Relaxed structures: Im-3m W(100) on Fm-3m NaF(100)

1 cell of W(100) on 1 of NaF(100), with [010] along [011]; the film is strained by +1.8% and +1.8% in the plane and −1.2% along its normal. The learned potential PET-MAD placed the film on the substrate, for up to three pairs of terminations. DFT then relaxed up to 6 Å on each side of the interface, with the rest of the substrate held and the rest of the film rigid, and the same atoms of each slab alone.

The interface (F8Na8W8), relaxed in r2SCAN+rVV10:
24
Lattice="3.2144 0 0 0 3.2144 0 0 0 43.2" pbc="T T F"
F 0.002 3.213 7.129
Na 1.608 1.604 7.165
Na 0.006 0.003 9.439
F 1.615 1.611 9.445
F 0 0 11.733
Na 1.607 1.607 11.733
Na 0 0 14.006
F 1.607 1.607 14.006
F 0 0 16.279
Na 1.607 1.607 16.279
Na 0.003 0.003 18.573
F 1.61 1.611 18.566
F 0.007 0.007 20.863
Na 1.614 1.615 20.858
F 1.617 1.618 23.126
Na 0.009 0.011 23.188
W 1.618 1.619 25.464
W 0.011 0.013 26.843
W 1.619 1.62 28.456
W 0.012 0.013 29.987
W 1.619 1.621 31.571
W 0.013 0.014 33.088
W 1.622 1.621 34.731
W 0.018 0.013 36.08

The strained slab of Im-3m W(100) alone (W8), relaxed in r2SCAN+rVV10:
8
Lattice="3.2144 0 0 0 3.2144 0 0 0 24" pbc="T T F"
W 1.624 1.625 6.722
W 0.016 0.019 8.076
W 1.623 1.625 9.677
W 0.016 0.018 11.212
W 1.623 1.626 12.793
W 0.016 0.019 14.31
W 1.625 1.627 15.954
W 0.022 0.019 17.302
